Relaxed structures: amorphous Nb50La44Hf6 oxide

A learned potential made each cell by melting and quenching, and DFT then relaxed it at 0 K.

A cell of the glass, with its volume free (Hf2La15Nb17O69), relaxed in r2SCAN+rVV10:
103
Lattice="11.3854 0 0 0 11.3854 0 0 0 11.3854" pbc="T T T"
O 1.501 2.81 0.069
La 9.476 6.095 0.253
O 11.292 7.483 0.264
O 6.806 1.78 0.464
O 9.61 2.525 0.517
O 4.049 3.221 0.591
O 2.771 0.296 0.82
O 8.284 10.949 0.815
La 6.226 4.109 0.944
O 6.308 7.027 0.879
O 3.463 8.624 0.899
Nb 1.454 8.086 0.999
Nb 4.381 6.891 1.066
O 2.298 6.4 1.242
O 0.307 9.998 1.223
Nb 1.056 0.501 1.295
O 11.333 4.818 1.604
La 7.176 9.087 1.762
La 2.275 4.085 2.061
O 8.688 4.687 2.092
O 4.509 5.31 2.089
La 8.421 1.475 2.312
O 9.425 8.616 2.259
O 0.654 1.978 2.411
O 0.891 8.193 2.874
O 5.057 7.908 3.036
Nb 10.773 9.569 3.002
O 10.194 0.014 3.104
Nb 10.286 4.488 3.085
O 6.629 3.241 3.193
O 1.24 11.004 3.298
O 4.256 11.069 3.542
O 7.059 11.106 3.474
O 9.953 2.757 3.911
O 1.011 4.436 4.058
O 10.062 5.998 4.134
Hf 0.054 1.349 4.404
O 3.81 4.002 4.437
O 2.186 1.729 4.524
Nb 2.679 11.041 4.588
Nb 5.663 3.77 4.692
O 6.264 5.704 4.657
Nb 5.503 7.46 4.731
Nb 5.757 11.362 4.734
O 10.647 9.048 4.833
O 5.423 1.782 4.998
La 0.821 6.974 5.1
O 2.7 9.27 5.133
O 7.368 8.086 5.167
Nb 2.128 3.519 5.54
O 5.459 9.439 5.468
O 10.062 0.495 5.717
O 0.998 11.288 5.857
O 4.16 7.242 6.009
La 8.552 6.191 6.07
O 0.46 2.721 6.186
O 3.869 11.342 6.235
O 6.832 0.003 6.459
O 6.279 3.679 6.474
O 1.963 5.211 6.454
Nb 10.853 10.157 6.513
O 10.671 6.364 6.657
Nb 7.172 9.317 6.778
O 3.144 2.778 6.95
O 0.849 8.756 6.876
O 8.966 9.964 6.927
Hf 3.798 9.267 6.965
La 5.166 1.628 7.625
La 9.019 1.203 7.698
O 8.753 4.508 7.789
O 7.793 7.858 7.76
La 1.464 1.08 7.916
O 5.676 9.396 8.006
La 11.381 4.746 8.072
O 6.116 5.811 8.098
La 3.644 5.712 8.201
O 10.988 11.002 8.206
O 2.504 10.251 8.289
O 3.47 8.005 8.514
Nb 7.1 4.292 8.649
O 7.232 2.38 8.678
O 1.398 6.54 8.845
Nb 1.243 8.367 8.796
O 10.896 2.326 8.966
O 10.817 8.397 9.064
O 4.908 3.613 9.322
O 2.171 4.046 9.259
O 3.153 1.3 9.519
O 8.371 11.288 9.54
O 5.515 0.403 9.609
La 6.502 7.625 9.788
Nb 3.329 2.995 10.258
O 10.678 4.597 10.304
O 7.489 5.007 10.359
La 3.706 10.365 10.451
O 1.605 9.11 10.575
O 4.423 6.324 10.674
La 10.09 9.861 10.657
Nb 6.977 0.224 10.772
Nb 11.043 2.805 10.832
O 8.41 8.143 10.974
O 0.019 0.676 11.098
O 6.027 9.92 11.254

A cell of the glass, with its volume free (Hf2La14Nb16O65), relaxed in r2SCAN+rVV10:
97
Lattice="11.2841 0 0 0 11.2841 0 0 0 11.2841" pbc="T T T"
O 7.69 1.879 0.063
Nb 1.125 9.227 0.097
La 10.555 1.709 0.173
La 10.58 6.027 0.231
O 7.412 9.269 0.333
O 4.869 10.885 0.406
Nb 2.047 3.857 0.499
O 6.625 4.541 0.548
O 9.231 4.027 0.556
O 10.675 8.622 1.078
O 9.295 11.006 1.085
O 0.739 11.161 1.082
La 6.883 0.127 1.328
La 2.966 0.483 1.349
O 1.377 5.427 1.38
O 8.43 6.694 1.688
O 1.956 8.977 1.812
O 0.693 2.654 1.859
O 3.069 2.925 1.918
O 4.776 7.163 2.251
La 7.945 4.138 2.524
O 6.461 2.291 2.686
La 2.392 6.775 2.909
O 4.902 0.121 3.024
La 0.011 10.225 3.085
Nb 8.627 7.301 3.532
Nb 1.722 2.809 3.571
O 9.721 5.548 3.576
O 9.474 8.962 3.631
O 2.026 0.607 3.727
O 6.972 8.412 3.713
O 9.123 0.554 3.864
O 6.954 5.816 3.861
Nb 5.495 7.009 3.902
Nb 5.307 1.626 3.965
O 1.799 4.546 4.121
O 11.189 2.459 4.237
O 3.853 2.765 4.359
O 0.918 7.898 4.356
O 4.099 5.961 4.583
O 8.601 3.292 4.763
Nb 9.671 1.78 5.144
La 7.844 10.202 5.102
O 6.541 1.038 5.221
O 4.777 8.431 5.15
O 8.814 7.049 5.429
Hf 9.512 5.047 5.511
O 0.073 11.281 5.58
Nb 1.936 0.445 5.697
O 1.897 2.285 5.783
O 3.978 0.18 5.974
O 2.258 9.559 5.963
La 3.368 4.322 6.207
Nb 0.948 7.578 6.213
O 11.063 6.099 6.32
Nb 4.106 9.571 6.423
O 5.762 3.599 6.492
O 8.996 0.851 6.658
O 10.347 3.5 6.753
O 6.147 10.156 6.817
O 8.035 5.229 6.934
O 2.415 6.689 6.935
O 8.662 9.415 7.17
La 5.812 1.383 7.457
O 11.274 8.557 7.469
O 1.819 0.381 7.752
Nb 6.471 4.676 7.884
O 3.786 2.303 8.012
O 4.897 5.639 8.013
La 9.209 7.12 8.039
La 10.65 10.869 7.965
O 1.58 3.737 8.199
O 3.945 9.013 8.199
Nb 7.245 9.77 8.447
Nb 10.836 3.717 8.571
Nb 2.134 1.991 8.802
O 6.898 8.069 8.897
O 6.533 3.082 8.999
O 0.091 1.754 9.062
O 10.621 5.51 9.056
O 5.865 10.912 9.223
La 3.092 6.606 9.297
O 9.275 3.101 9.422
O 7.522 5.402 9.505
O 8.633 10.543 9.54
Hf 4.442 9.732 10.145
O 10.991 10.032 10.218
O 9.193 7.661 10.373
O 2.549 10.194 10.496
Nb 7.694 3.596 10.602
O 1.268 7.531 10.595
O 4.578 7.849 10.65
O 2.422 1.945 10.664
O 0.445 3.821 10.712
O 3.231 4.734 10.693
La 6.732 6.962 11.24
Nb 9.291 9.472 11.208

A cell of the glass, with its volume free (Hf2La15Nb17O69), relaxed in r2SCAN+rVV10:
103
Lattice="11.3854 0 0 0 11.3854 0 0 0 11.3854" pbc="T T T"
O 10.734 4.443 0.145
O 5.61 2.923 0.19
Nb 9.672 2.852 0.184
O 9.157 10.794 0.185
La 0.2 11.068 0.262
Nb 4.93 0.61 0.396
O 2.654 3.947 0.37
O 4.334 10.284 0.512
O 6.679 6.5 0.853
O 7.106 9.016 0.949
O 8.381 4.059 1.136
O 0.176 6.792 1.122
Nb 5.538 8.051 1.129
Hf 9.555 5.761 1.494
O 6.575 0.438 1.687
O 1.499 0.899 1.659
O 4.205 6.539 1.699
O 10.099 2.01 1.778
La 1.155 3.096 1.999
La 5.892 4.615 2.005
O 4.254 1.122 2.114
O 2.076 8.429 2.091
O 10.979 9.751 2.234
Nb 0.219 7.994 2.531
La 8.521 9.994 2.509
La 2.819 10.664 2.716
O 10.712 4.734 2.819
O 9.606 7.474 2.803
O 4.982 8.873 2.847
O 6.874 2.68 3.133
O 7.959 5.534 3.138
Nb 5.837 1.132 3.369
La 9.045 3.155 3.622
O 4.488 2.777 3.759
La 3.306 7.157 3.847
O 2.302 4.49 4.047
O 0.905 7.196 4.1
O 6.878 10.901 4.083
O 7.4 8.334 4.243
O 0.082 2.61 4.268
O 4.976 5.347 4.31
O 4.508 0.024 4.422
O 1.262 11.369 4.37
O 9.642 0.004 4.45
Nb 8.375 6.772 4.513
Nb 5.446 9.562 4.771
O 3.437 9.364 4.921
Nb 3.853 3.943 4.967
Nb 11.181 0.952 5.06
La 0.202 5.189 5.109
O 9.331 4.744 5.287
O 5.095 7.653 5.395
O 9.995 7.216 5.499
O 6.36 1.656 5.564
O 7.268 6.214 5.996
O 9.654 1.921 6.299
O 3.565 2.504 6.3
La 2.797 11.322 6.264
La 8.068 0.045 6.353
O 3.317 5.682 6.475
Nb 5.385 6.194 6.517
O 5.991 9.874 6.504
O 5.559 4.209 6.604
O 0.723 0.869 6.71
O 0.411 8.987 7.008
Nb 5.344 2.125 7.113
O 8.946 9.272 7.143
La 8.331 4.245 7.272
Nb 10.182 8.004 7.276
O 0.527 5.637 7.446
O 4.796 0.456 7.637
O 7.099 2.26 8.069
O 5.613 7.099 8.088
Nb 2.282 5.857 8.24
O 9.151 6.451 8.205
O 2.751 10.105 8.246
La 10.95 1.785 8.459
O 8.931 0.215 8.674
O 2.602 7.59 8.687
La 4.919 9.562 8.808
Nb 1.119 9.312 8.895
O 4.847 2.82 9.017
O 1.75 2.922 8.998
O 9.929 3.911 8.982
O 11.053 7.851 9.106
O 0.207 10.872 9.23
O 3.589 5.018 9.341
O 7.27 9.489 9.53
O 7.091 4.61 9.584
Hf 10.607 5.721 9.627
O 1.197 5.699 9.93
La 7.34 7.056 9.949
Nb 6.577 2.902 9.96
Nb 3.134 3.192 10.104
O 6.179 0.482 10.22
Nb 8.003 11.098 10.15
O 8.216 1.972 10.591
O 4.862 7.99 10.744
O 1.509 9.102 10.75
O 3.498 1.369 10.767
O 11.08 1.825 10.78
O 9.306 6.51 10.983
La 2.485 6.987 11.379

A cell of the glass, with its volume free (Hf2La15Nb17O69), relaxed in r2SCAN+rVV10:
103
Lattice="11.3566 0 0 0 11.3566 0 0 0 11.3566" pbc="T T T"
O 9.453 3.337 0.022
O 7.79 5.55 0.091
La 1.4 9.117 0.31
O 0.714 4.408 0.378
Nb 7.725 3.557 0.498
O 3.253 7.715 0.462
O 5.758 6.905 0.59
O 1.311 0.115 0.661
O 4.441 0.317 0.832
O 7.535 9.564 0.751
O 6.891 1.922 0.906
O 2.586 2.352 0.921
O 10.485 9.593 1.064
O 9.759 6.374 1.479
O 3.833 5.246 1.635
O 11.073 1.916 1.69
Nb 10.526 0.131 1.804
Nb 2.855 0.581 1.761
O 1.07 7.14 1.792
Nb 4.438 7.308 1.826
O 6.683 4.342 2.053
La 7.687 7.2 2.073
O 2.507 9.982 2.25
La 6.428 11.135 2.165
O 4.988 8.99 2.399
O 8.824 0.301 2.483
La 1.184 3.532 2.635
O 4.624 2.605 2.769
Nb 10.996 6.746 2.827
Nb 5.039 4.397 2.932
O 2.159 1.443 3.395
O 4.276 0.001 3.475
O 10.644 4.858 3.465
O 5.545 6.373 3.479
O 11.289 11.016 3.478
O 10.085 8.152 3.574
O 7.321 9.052 3.586
O 3.157 7.646 3.773
Nb 3.526 9.637 3.924
O 2.872 4.81 4.018
O 8.434 2.948 4.125
O 8.082 5.916 4.109
O 11.24 2.215 4.559
O 0.704 6.69 4.639
Nb 9.174 4.471 4.699
O 6.707 0.046 4.767
O 5.445 4.088 4.823
Nb 1.023 0.843 4.9
O 2.073 10.247 4.946
La 9.032 0.846 5.016
La 4.657 1.845 5.146
Nb 2.505 6.279 5.067
O 4.845 9.353 5.319
Nb 6.946 9.534 5.282
La 11.313 8.997 5.366
Hf 6.317 5.836 5.521
O 8.724 9.756 5.988
O 2.321 1.573 6.073
O 11.149 11.275 6.063
O 10.436 4.147 6.239
O 7.9 4.755 6.223
O 4.221 6.343 6.199
O 6.767 7.698 6.189
O 2.043 5.011 6.598
O 1.951 7.888 6.593
O 6.457 1.9 6.863
O 9.055 1.435 7.291
O 3.976 3.166 7.314
O 6.388 10.014 7.443
O 4.143 0.434 7.485
Nb 0.335 4.49 7.595
La 4.423 8.486 7.615
O 5.781 5.227 7.7
O 10.985 8.898 7.841
Nb 5.966 0.453 7.922
Nb 3.869 5.005 7.862
O 11.272 6.197 8.007
Nb 2.627 1.889 8.087
La 8.137 3.442 8.061
La 8.208 8.149 8.146
La 10.345 11.313 8.307
O 0.831 1.437 8.384
Nb 1.201 7.922 8.403
O 2.929 6.57 8.633
O 1.979 3.783 8.774
O 8.179 5.843 8.921
O 10.617 3.76 8.981
O 6.048 7.645 9.113
O 2.261 9.254 9.089
O 8.457 10.238 9.272
O 6.095 0.926 9.641
O 3.141 1.41 9.748
O 4.45 4.807 9.811
Hf 6.392 5.856 9.93
O 6.786 3.642 10.166
O 0.78 7.235 10.207
O 9.321 8.057 10.403
La 10.086 5.728 10.572
La 0.469 2.264 10.784
O 10.092 0.195 10.941
La 2.469 5.637 10.951
Nb 9.014 9.774 11.037
La 4.793 2.368 11.055

A cell of the glass, with its volume free (Hf2La14Nb16O65), relaxed in r2SCAN+rVV10:
97
Lattice="11.1085 0 0 0 11.1085 0 0 0 11.1085" pbc="T T T"
La 10.627 8.801 0.131
O 9.514 0.195 0.181
O 0.686 4.849 0.324
O 5.179 9.08 0.52
O 1.23 10.752 0.487
O 5.311 3.538 0.65
O 4.461 0.777 1.036
O 7.172 1.621 1.015
Nb 0.611 1.515 1.092
Nb 2.18 5.727 1.05
Nb 6.545 8.069 1.207
O 8.229 9.025 1.186
Nb 7.974 11.043 1.264
O 7.971 4.256 1.392
O 5.7 6.353 1.381
O 1.656 7.464 1.373
La 3.105 9.629 1.383
O 10.226 2.667 1.613
O 2.001 2.485 1.803
La 10.02 5.258 1.865
Nb 6.428 3.557 2.145
O 3.494 5.265 2.429
O 6.336 10.583 2.491
O 10.572 8.49 2.613
O 1.091 5.01 2.818
O 0.236 0.512 2.894
O 8.867 -0.001 2.96
Nb 5.006 0.816 3.053
O 4.513 2.68 3.119
O 6.503 7.923 3.218
Hf 4.996 6.528 3.292
O 3.656 8.054 3.293
O 3.432 10.985 3.323
O 7.033 2.297 3.501
Hf 2.569 3.566 3.517
O 6.069 4.756 3.579
Nb 10.798 9.989 3.679
La 9.637 2.231 3.943
La 1.496 7.045 4.043
O 9.269 4.785 4.053
O 0.948 2.689 4.401
O 1.267 9.433 4.467
La 7.354 9.908 4.682
O 5.503 0.38 4.87
O 2.726 5.058 5.045
O 9.72 9.987 5.203
O 3.333 2.586 5.348
O 5.149 6.309 5.39
La 3.587 9.702 5.358
La 5.962 3.357 5.533
O 10.738 6.88 5.476
O 8.216 7.664 5.582
Nb 9.38 5.58 5.765
O 2.883 7.549 5.886
Nb 1.742 1.88 6.021
O 8.18 2.514 6.116
O 10.733 1.406 6.232
O 7.487 5.244 6.194
O 5.757 8.837 6.222
O 10.358 4.135 6.388
Nb 6.628 7.109 6.367
O 2.268 0.176 6.492
Nb 3.427 5.867 6.61
La 10.336 8.612 7.159
Nb 9.637 2.487 7.288
O 4.67 4.587 7.359
O 8.036 10.061 7.473
O 1.621 8.99 7.712
O 1.59 2.436 7.76
O 1.949 5.848 7.808
O 9.436 6.433 7.85
O 6.805 7.117 8.189
O 4.136 7.174 8.289
O 8.683 1.387 8.598
O 10.065 3.521 8.855
Nb 2.269 7.711 8.872
O 10.641 10.454 8.874
La 1.793 0.155 9.056
Nb 8.685 10.622 9.072
La 5.479 9.113 9.207
O 4.309 0.245 9.339
La 1.242 4.128 9.308
O 9.039 8.609 9.427
O 6.203 2.56 9.538
Nb 8.469 6.646 9.497
La 5.278 4.991 9.707
O 7.651 4.951 9.672
O 0.671 7.364 9.731
O 3.425 2.86 9.947
O 3.012 9.012 10.027
O 7.188 10.59 10.281
Nb 4.778 1.739 10.445
O 0.707 1.929 10.395
La 8.471 2.865 10.493
O 3.069 5.761 10.513
O 6.863 7.442 10.513
O 9.486 6.577 11.086

A cell of the glass, with its volume free (Hf2La15Nb17O69), relaxed in r2SCAN+rVV10:
103
Lattice="11.3109 0 0 0 11.3109 0 0 0 11.3109" pbc="T T T"
O 1.549 10.573 0
O 5.604 6.949 0.056
Nb 8.679 9.418 0.215
O 6.575 9.856 0.206
O 2.239 2.157 0.429
Nb 7.571 5.828 0.41
O 8.9 4.552 0.562
O 3.773 9.143 0.703
O 8.188 7.683 0.759
O 10.746 1.357 0.951
Nb 5.495 8.547 1.054
La 3.617 0.439 1.212
O 0.358 6.419 1.217
Nb 0.737 2.913 1.319
La 4.497 4.498 1.506
La 1.49 8.598 1.605
O 8.731 10.256 1.83
O 6.537 2.98 1.914
O 6.913 5.608 2.086
O 1.933 4.257 2.165
O 3.507 6.801 2.482
O 5.664 0.116 2.581
O 10.943 3.714 2.693
O 1.368 1.461 2.806
O 4.16 2.32 2.809
O 5.833 8.482 2.807
Nb 0.472 5.698 2.961
O 2.647 10.351 2.973
La 8.532 4.001 3.119
O 11.213 10.097 3.066
Nb 5.977 1.865 3.27
O 8.252 1.529 3.414
Hf 9.379 11.217 3.517
O 10.127 5.918 3.631
O 0.966 7.484 3.577
O 4.357 4.763 4.022
Nb 1.274 11.196 3.955
La 2.4 3.087 4.324
Nb 3.67 6.497 4.266
O 8.484 7.859 4.431
O 1.871 5.468 4.63
La 5.684 9.955 4.641
O 6.713 3.172 4.659
O 10.806 0.638 4.837
O 8.227 10.619 4.942
O 5.702 6.683 4.985
O 3.673 8.271 5.112
O 5.654 0.889 5.183
O 9.531 3.349 5.236
O 2.284 0.91 5.339
La 10.781 8.054 5.297
O 1.259 9.879 5.579
Nb 7.397 7.166 5.656
La 7.962 1.526 5.996
O 3.957 2.87 5.969
O 7.983 5.378 6.13
O 11.024 5.733 6.23
La 5.571 4.477 6.256
O 3.497 5.852 6.541
O 1.018 3.542 6.602
O 6.847 8.824 6.55
O 4.144 10.541 6.598
Nb 10.454 3.895 6.691
Hf 2.757 9.062 6.708
Nb 4.084 1.174 6.76
Nb 1.645 5.661 6.798
O 1.362 7.524 6.886
La 0.454 0.481 7.114
O 10.159 9.824 7.156
O 8.835 7.41 7.254
O 9.943 2.171 7.566
Nb 8.418 9.443 7.641
O 7.662 11.16 7.673
O 2.684 1.358 7.974
O 5.513 1.644 7.954
O 6.327 6.35 8.053
Nb 8.07 5.746 8.232
O 7.421 3.873 8.264
O 1.64 10.049 8.365
O 4.541 4.066 8.54
O 9.961 4.679 8.452
O 3.714 8.505 8.533
O 1.647 5.336 8.661
La 4.198 6.304 9.421
O 8.076 9.16 9.447
O 0.141 1.058 9.575
La 2.446 3.1 9.632
Nb 5.878 3.139 9.589
La 6.279 11.168 9.561
Nb 2.668 9.527 9.828
La 9.426 2.686 9.876
O 8.655 6.342 9.9
O 7.297 1.88 10.017
O 4.003 10.843 10.121
La 0.005 6.159 10.285
O 1.877 7.878 10.493
O 9.172 11.237 10.579
O 4.696 2.232 10.682
O 6.3 4.634 10.71
O 3.294 4.888 10.918
O 0.245 3.779 10.966
Nb 11.041 11.297 11.011
O 10.589 9.236 11.305
